Relaxed structures from a DFT study of the reaction SiHCl* → SiCl* + H* (decomposition of an adsorbed fragment; the group's H moves to a surface Si atom that is bonded to its site) bridging neighbouring atoms of two dimers in one row (Si and Si) on otherwise clean Si(001)-2×1

They can include metastable forms and reference structures, such as a clean host or a free molecule. Learned potentials proposed many of the starting structures, and made any amorphous part.

A slab (ClH33Si113), relaxed in r2SCAN+rVV10 with the first 64 atoms held:
147
Lattice="15.3748 0 0 0 15.3748 0 0 0 25" pbc="T T F"
H 1.922 0.789 6
H 5.766 0.789 6
H 9.609 0.789 6
H 13.453 0.789 6
H 1.922 3.055 6
H 5.766 3.055 6
H 9.609 3.055 6
H 13.453 3.055 6
H 1.922 4.633 6
H 5.766 4.633 6
H 9.609 4.633 6
H 13.453 4.633 6
H 1.922 6.899 6
H 5.766 6.899 6
H 9.609 6.899 6
H 13.453 6.899 6
H 1.922 8.476 6
H 5.766 8.476 6
H 9.609 8.476 6
H 13.453 8.476 6
H 1.922 10.742 6
H 5.766 10.742 6
H 9.609 10.742 6
H 13.453 10.742 6
H 1.922 12.32 6
H 5.766 12.32 6
H 9.609 12.32 6
H 13.453 12.32 6
H 1.922 14.586 6
H 5.766 14.586 6
H 9.609 14.586 6
H 13.453 14.586 6
Si 1.922 1.922 6.968
Si 5.766 1.922 6.968
Si 9.609 1.922 6.968
Si 13.453 1.922 6.968
Si 1.922 5.766 6.968
Si 5.766 5.766 6.968
Si 9.609 5.766 6.968
Si 13.453 5.766 6.968
Si 1.922 9.609 6.968
Si 5.766 9.609 6.968
Si 9.609 9.609 6.968
Si 13.453 9.609 6.968
Si 1.922 13.453 6.968
Si 5.766 13.453 6.968
Si 9.609 13.453 6.968
Si 13.453 13.453 6.968
Si 0 1.922 8.327
Si 3.844 1.922 8.327
Si 7.687 1.922 8.327
Si 11.531 1.922 8.327
Si 0 5.766 8.327
Si 3.844 5.766 8.327
Si 7.687 5.766 8.327
Si 11.531 5.766 8.327
Si 0 9.609 8.327
Si 3.844 9.609 8.327
Si 7.687 9.609 8.327
Si 11.531 9.609 8.327
Si 0 13.453 8.327
Si 3.844 13.453 8.327
Si 7.687 13.453 8.327
Si 11.531 13.453 8.327
Si 3.867 -0.001 9.692
Si 15.312 0.002 9.676
Si 3.91 3.846 9.688
Si 7.674 3.844 9.693
Si 11.574 3.849 9.701
Si 15.35 3.844 9.69
Si 3.858 7.683 9.679
Si 7.64 7.689 9.681
Si 11.568 7.681 9.673
Si 15.321 7.684 9.674
Si 3.895 11.537 9.672
Si 7.664 11.532 9.677
Si 11.592 11.535 9.678
Si 15.354 11.533 9.68
Si 7.63 15.37 9.692
Si 11.535 15.369 9.693
Si 1.89 0.007 10.937
Si 1.951 3.849 10.94
Si 1.895 7.688 10.939
Si 9.605 7.659 10.928
Si 1.945 11.538 10.935
Si 9.631 11.528 10.931
Si 9.62 3.852 10.988
Si 9.573 15.348 10.979
Si 13.425 0.009 11.128
Si 5.74 7.676 11.122
Si 13.446 7.675 11.128
Si 13.479 11.527 11.134
Si 5.777 11.551 11.118
Si 5.747 0 11.158
Si 5.801 3.849 11.155
Si 13.471 3.852 11.151
Si 9.759 9.589 12.199
Si 1.92 1.927 12.266
Si 9.599 1.907 12.292
Si 1.922 5.769 12.272
Si 9.642 5.786 12.319
Si 1.931 9.617 12.256
Si 9.565 13.409 12.305
Si 1.91 13.46 12.261
Si 13.452 1.92 12.549
Si 5.719 9.615 12.483
Si 13.476 9.597 12.523
Si 13.461 13.461 12.521
Si 5.769 1.926 12.569
Si 5.766 5.782 12.567
Si 13.435 5.77 12.562
Si 5.758 13.445 12.572
Si 7.84 9.614 13.526
Si 0.105 1.822 13.801
Si 7.795 1.82 13.83
Si 3.732 2.037 13.807
Si 11.428 2.016 13.814
Si 3.736 5.663 13.809
Si 11.418 5.823 13.833
Si 0.099 5.88 13.8
Si 0.114 9.495 13.783
Si 11.479 9.485 13.779
Si 3.73 9.726 13.8
Si 3.718 13.352 13.8
Si 11.436 13.399 13.767
Si 0.095 13.574 13.796
Si 7.79 5.856 13.854
Si 7.776 13.509 13.864
Si 2.841 0.009 14.537
Si 0.987 3.854 14.536
Si 2.854 7.694 14.536
Si 0.966 11.536 14.509
Si 10.505 0.01 14.556
Si 8.722 3.838 14.578
Si 8.745 7.788 14.877
Si 10.864 11.439 14.946
Si 8.47 11.461 14.878
Si 10.936 3.894 15.162
Si 3.178 11.54 15.247
Si 0.617 0.008 15.263
Si 3.212 3.849 15.269
Si 0.63 7.694 15.259
Si 11.098 7.692 15.278
Si 8.296 15.364 15.271
Si 7.785 9.55 16.105
H 11.319 11.478 16.365
Cl 5.779 9.413 16.609

A slab (ClH33Si113), relaxed in r2SCAN+rVV10 with the first 64 atoms held:
147
Lattice="15.3748 0 0 0 15.3748 0 0 0 25" pbc="T T F"
H 1.922 0.789 6
H 5.766 0.789 6
H 9.609 0.789 6
H 13.453 0.789 6
H 1.922 3.055 6
H 5.766 3.055 6
H 9.609 3.055 6
H 13.453 3.055 6
H 1.922 4.633 6
H 5.766 4.633 6
H 9.609 4.633 6
H 13.453 4.633 6
H 1.922 6.899 6
H 5.766 6.899 6
H 9.609 6.899 6
H 13.453 6.899 6
H 1.922 8.476 6
H 5.766 8.476 6
H 9.609 8.476 6
H 13.453 8.476 6
H 1.922 10.742 6
H 5.766 10.742 6
H 9.609 10.742 6
H 13.453 10.742 6
H 1.922 12.32 6
H 5.766 12.32 6
H 9.609 12.32 6
H 13.453 12.32 6
H 1.922 14.586 6
H 5.766 14.586 6
H 9.609 14.586 6
H 13.453 14.586 6
Si 1.922 1.922 6.968
Si 5.766 1.922 6.968
Si 9.609 1.922 6.968
Si 13.453 1.922 6.968
Si 1.922 5.766 6.968
Si 5.766 5.766 6.968
Si 9.609 5.766 6.968
Si 13.453 5.766 6.968
Si 1.922 9.609 6.968
Si 5.766 9.609 6.968
Si 9.609 9.609 6.968
Si 13.453 9.609 6.968
Si 1.922 13.453 6.968
Si 5.766 13.453 6.968
Si 9.609 13.453 6.968
Si 13.453 13.453 6.968
Si 0 1.922 8.327
Si 3.844 1.922 8.327
Si 7.687 1.922 8.327
Si 11.531 1.922 8.327
Si 0 5.766 8.327
Si 3.844 5.766 8.327
Si 7.687 5.766 8.327
Si 11.531 5.766 8.327
Si 0 9.609 8.327
Si 3.844 9.609 8.327
Si 7.687 9.609 8.327
Si 11.531 9.609 8.327
Si 0 13.453 8.327
Si 3.844 13.453 8.327
Si 7.687 13.453 8.327
Si 11.531 13.453 8.327
Si 3.866 -0.001 9.681
Si 15.328 0.003 9.668
Si 3.895 3.846 9.69
Si 7.659 3.845 9.697
Si 11.575 3.849 9.702
Si 15.356 3.842 9.689
Si 3.85 7.682 9.68
Si 7.638 7.697 9.695
Si 11.578 7.684 9.677
Si 15.337 7.683 9.669
Si 3.883 11.536 9.674
Si 7.649 11.529 9.68
Si 11.595 11.535 9.678
Si 15.368 11.531 9.681
Si 7.624 15.369 9.687
Si 11.545 15.369 9.69
Si 1.901 0.003 10.934
Si 9.621 7.678 10.941
Si 9.625 11.543 10.922
Si 1.943 3.856 10.957
Si 9.612 3.861 10.982
Si 1.895 7.681 10.955
Si 1.945 11.516 10.961
Si 9.575 15.371 10.962
Si 5.74 0.001 11.148
Si 13.442 0.017 11.112
Si 13.473 3.849 11.146
Si 5.729 7.672 11.127
Si 13.462 7.66 11.117
Si 5.762 11.537 11.127
Si 13.485 11.522 11.124
Si 5.784 3.856 11.159
Si 9.727 9.633 12.239
Si 1.918 1.918 12.26
Si 9.588 1.919 12.297
Si 1.925 5.765 12.288
Si 9.627 5.796 12.319
Si 1.943 9.601 12.285
Si 9.543 13.424 12.292
Si 1.916 13.459 12.254
Si 13.478 1.916 12.545
Si 5.65 9.601 12.502
Si 13.542 9.588 12.5
Si 13.521 13.467 12.49
Si 5.744 1.923 12.558
Si 5.708 5.783 12.581
Si 13.467 5.76 12.559
Si 5.73 13.448 12.557
Si 7.773 9.589 13.531
Si 11.493 13.456 13.715
Si 0.123 1.821 13.806
Si 7.77 1.816 13.818
Si 3.721 2.038 13.811
Si 11.443 1.996 13.794
Si 3.679 5.74 13.828
Si 11.431 5.79 13.801
Si 0.109 5.899 13.82
Si 7.752 5.854 13.835
Si 11.569 9.387 13.782
Si 0.135 9.45 13.816
Si 3.682 9.625 13.847
Si 3.709 13.35 13.807
Si 7.747 13.54 13.84
Si 0.125 13.567 13.801
Si 2.841 0.009 14.541
Si 10.464 0.011 14.539
Si 0.991 3.869 14.523
Si 10.737 11.413 14.469
Si 0.964 11.505 14.499
Si 8.69 3.837 14.563
Si 8.415 11.477 14.837
Si 8.695 7.783 14.87
Si 3.037 7.674 15.027
Si 10.91 3.872 15.117
Si 3.209 3.868 15.232
Si 3.173 11.515 15.208
Si 0.616 0.005 15.271
Si 11.066 7.637 15.263
Si 0.612 7.675 15.326
Si 8.26 15.367 15.277
Si 7.847 9.585 16.134
H 3.672 7.655 16.377
Cl 5.882 9.622 16.739

A slab (ClH35Si113), relaxed in r2SCAN+rVV10 with the first 64 atoms held:
149
Lattice="15.3748 0 0 0 15.3748 0 0 0 25" pbc="T T F"
H 1.922 0.789 6
H 5.766 0.789 6
H 9.609 0.789 6
H 13.453 0.789 6
H 1.922 3.055 6
H 5.766 3.055 6
H 9.609 3.055 6
H 13.453 3.055 6
H 1.922 4.633 6
H 5.766 4.633 6
H 9.609 4.633 6
H 13.453 4.633 6
H 1.922 6.899 6
H 5.766 6.899 6
H 9.609 6.899 6
H 13.453 6.899 6
H 1.922 8.476 6
H 5.766 8.476 6
H 9.609 8.476 6
H 13.453 8.476 6
H 1.922 10.742 6
H 5.766 10.742 6
H 9.609 10.742 6
H 13.453 10.742 6
H 1.922 12.32 6
H 5.766 12.32 6
H 9.609 12.32 6
H 13.453 12.32 6
H 1.922 14.586 6
H 5.766 14.586 6
H 9.609 14.586 6
H 13.453 14.586 6
Si 1.922 1.922 6.968
Si 5.766 1.922 6.968
Si 9.609 1.922 6.968
Si 13.453 1.922 6.968
Si 1.922 5.766 6.968
Si 5.766 5.766 6.968
Si 9.609 5.766 6.968
Si 13.453 5.766 6.968
Si 1.922 9.609 6.968
Si 5.766 9.609 6.968
Si 9.609 9.609 6.968
Si 13.453 9.609 6.968
Si 1.922 13.453 6.968
Si 5.766 13.453 6.968
Si 9.609 13.453 6.968
Si 13.453 13.453 6.968
Si 0 1.922 8.327
Si 3.844 1.922 8.327
Si 7.687 1.922 8.327
Si 11.531 1.922 8.327
Si 0 5.766 8.327
Si 3.844 5.766 8.327
Si 7.687 5.766 8.327
Si 11.531 5.766 8.327
Si 0 9.609 8.327
Si 3.844 9.609 8.327
Si 7.687 9.609 8.327
Si 11.531 9.609 8.327
Si 0 13.453 8.327
Si 3.844 13.453 8.327
Si 7.687 13.453 8.327
Si 11.531 13.453 8.327
Si 15.315 -0.001 9.679
Si 3.898 3.847 9.685
Si 7.651 3.848 9.689
Si 15.341 3.843 9.693
Si 11.549 3.85 9.709
Si 3.873 7.679 9.682
Si 7.645 7.683 9.684
Si 11.584 7.676 9.657
Si 15.338 7.685 9.669
Si 3.887 11.537 9.667
Si 7.653 11.533 9.669
Si 11.593 11.545 9.673
Si 15.351 11.536 9.686
Si 3.877 15.372 9.7
Si 7.648 15.372 9.704
Si 11.543 15.366 9.697
Si 1.894 0.003 10.939
Si 1.941 3.845 10.942
Si 1.907 7.689 10.939
Si 9.633 7.656 10.902
Si 1.945 11.535 10.94
Si 9.624 11.564 10.901
Si 9.582 3.869 10.996
Si 9.594 15.35 11
Si 5.75 7.665 11.137
Si 13.458 7.682 11.108
Si 5.765 11.541 11.107
Si 13.472 11.547 11.141
Si 13.432 15.37 11.138
Si 13.45 3.838 11.152
Si 5.779 3.855 11.154
Si 5.766 15.369 11.174
Si 9.709 9.61 12.115
Si 1.915 1.923 12.269
Si 9.591 1.924 12.299
Si 1.921 5.769 12.268
Si 9.553 5.808 12.329
Si 1.942 9.612 12.264
Si 9.587 13.409 12.335
Si 1.907 13.457 12.267
Si 13.463 5.777 12.534
Si 5.743 9.614 12.478
Si 13.495 9.6 12.503
Si 5.761 1.934 12.567
Si 13.442 1.91 12.558
Si 5.779 5.768 12.595
Si 5.757 13.423 12.572
Si 13.426 13.463 12.567
Si 7.869 9.598 13.482
Si 11.454 9.612 13.685
Si 0.099 1.811 13.805
Si 11.416 1.814 13.823
Si 3.727 2.037 13.808
Si 7.782 2.026 13.835
Si 3.731 5.66 13.808
Si 11.432 5.824 13.781
Si 0.106 5.883 13.802
Si 0.121 9.498 13.783
Si 3.755 9.72 13.804
Si 3.718 13.341 13.803
Si 11.388 13.485 13.831
Si 0.088 13.572 13.802
Si 7.789 5.77 13.921
Si 7.753 13.319 13.901
Si 2.851 0.002 14.539
Si 0.973 3.846 14.536
Si 2.859 7.695 14.539
Si 0.973 11.538 14.515
Si 10.51 3.832 14.562
Si 8.671 15.366 14.588
Si 10.796 7.76 14.962
Si 8.401 7.862 14.973
Si 8.45 11.291 15.001
Si 10.849 11.481 14.963
Si 10.889 15.349 15.225
Si 0.627 0.001 15.266
Si 3.195 3.848 15.265
Si 8.306 3.862 15.259
Si 0.629 7.697 15.263
Si 3.186 11.53 15.251
H 11.352 7.792 16.347
H 11.386 11.4 16.354
Si 7.835 9.563 16.581
Cl 5.79 9.543 16.92
H 8.465 9.564 17.932

A slab (ClH33Si113), relaxed in r2SCAN+rVV10 with the first 64 atoms held:
147
Lattice="15.3748 0 0 0 15.3748 0 0 0 25" pbc="T T F"
H 1.922 0.789 6
H 5.766 0.789 6
H 9.609 0.789 6
H 13.453 0.789 6
H 1.922 3.055 6
H 5.766 3.055 6
H 9.609 3.055 6
H 13.453 3.055 6
H 1.922 4.633 6
H 5.766 4.633 6
H 9.609 4.633 6
H 13.453 4.633 6
H 1.922 6.899 6
H 5.766 6.899 6
H 9.609 6.899 6
H 13.453 6.899 6
H 1.922 8.476 6
H 5.766 8.476 6
H 9.609 8.476 6
H 13.453 8.476 6
H 1.922 10.742 6
H 5.766 10.742 6
H 9.609 10.742 6
H 13.453 10.742 6
H 1.922 12.32 6
H 5.766 12.32 6
H 9.609 12.32 6
H 13.453 12.32 6
H 1.922 14.586 6
H 5.766 14.586 6
H 9.609 14.586 6
H 13.453 14.586 6
Si 1.922 1.922 6.968
Si 5.766 1.922 6.968
Si 9.609 1.922 6.968
Si 13.453 1.922 6.968
Si 1.922 5.766 6.968
Si 5.766 5.766 6.968
Si 9.609 5.766 6.968
Si 13.453 5.766 6.968
Si 1.922 9.609 6.968
Si 5.766 9.609 6.968
Si 9.609 9.609 6.968
Si 13.453 9.609 6.968
Si 1.922 13.453 6.968
Si 5.766 13.453 6.968
Si 9.609 13.453 6.968
Si 13.453 13.453 6.968
Si 0 1.922 8.327
Si 3.844 1.922 8.327
Si 7.687 1.922 8.327
Si 11.531 1.922 8.327
Si 0 5.766 8.327
Si 3.844 5.766 8.327
Si 7.687 5.766 8.327
Si 11.531 5.766 8.327
Si 0 9.609 8.327
Si 3.844 9.609 8.327
Si 7.687 9.609 8.327
Si 11.531 9.609 8.327
Si 0 13.453 8.327
Si 3.844 13.453 8.327
Si 7.687 13.453 8.327
Si 11.531 13.453 8.327
Si 3.873 -0.001 9.696
Si 15.317 0 9.677
Si 3.895 3.846 9.681
Si 7.65 3.846 9.684
Si 11.555 3.848 9.703
Si 15.343 3.842 9.691
Si 3.877 7.683 9.686
Si 7.65 7.685 9.69
Si 11.578 7.68 9.666
Si 15.337 7.685 9.67
Si 3.888 11.534 9.67
Si 7.652 11.531 9.671
Si 11.586 11.541 9.68
Si 15.348 11.535 9.686
Si 7.648 15.373 9.7
Si 11.55 15.369 9.691
Si 1.894 0.004 10.939
Si 1.942 3.846 10.942
Si 1.909 7.69 10.939
Si 9.63 7.665 10.929
Si 1.942 11.537 10.939
Si 9.616 11.554 10.917
Si 9.587 3.858 10.978
Si 9.6 15.357 10.984
Si 5.775 3.849 11.143
Si 13.455 3.835 11.149
Si 5.757 7.674 11.146
Si 13.456 7.683 11.111
Si 5.768 11.535 11.113
Si 13.47 11.544 11.143
Si 13.435 15.371 11.134
Si 5.76 0.001 11.162
Si 9.703 9.613 12.169
Si 1.916 1.924 12.269
Si 9.595 1.922 12.289
Si 1.925 5.77 12.268
Si 9.562 5.789 12.318
Si 1.94 9.614 12.262
Si 9.6 13.423 12.314
Si 1.905 13.459 12.266
Si 13.476 5.772 12.529
Si 5.748 9.618 12.509
Si 13.496 9.599 12.511
Si 5.762 1.934 12.561
Si 13.444 1.909 12.556
Si 5.772 5.76 12.577
Si 5.743 13.432 12.552
Si 13.427 13.465 12.561
Si 7.862 9.61 13.57
Si 11.47 9.62 13.72
Si 0.099 1.811 13.805
Si 11.416 1.806 13.817
Si 3.73 2.038 13.806
Si 7.785 2.029 13.822
Si 3.734 5.659 13.806
Si 11.45 5.798 13.772
Si 0.113 5.883 13.803
Si 0.124 9.496 13.786
Si 3.745 9.725 13.806
Si 3.716 13.344 13.801
Si 7.748 13.353 13.845
Si 11.392 13.497 13.821
Si 0.086 13.574 13.799
Si 7.784 5.724 13.875
Si 2.851 0.005 14.537
Si 0.979 3.844 14.535
Si 2.866 7.694 14.543
Si 0.97 11.54 14.514
Si 8.672 0.001 14.577
Si 10.512 3.82 14.558
Si 10.78 7.727 14.9
Si 8.41 7.765 14.948
Si 8.46 11.398 15.001
Si 10.854 11.509 14.975
Si 10.893 15.349 15.231
Si 0.628 0.001 15.264
Si 3.2 3.848 15.265
Si 8.301 3.853 15.263
Si 0.637 7.696 15.265
Si 3.181 11.535 15.251
H 11.381 11.454 16.37
Si 7.842 9.554 16.482
Cl 5.774 9.509 16.785
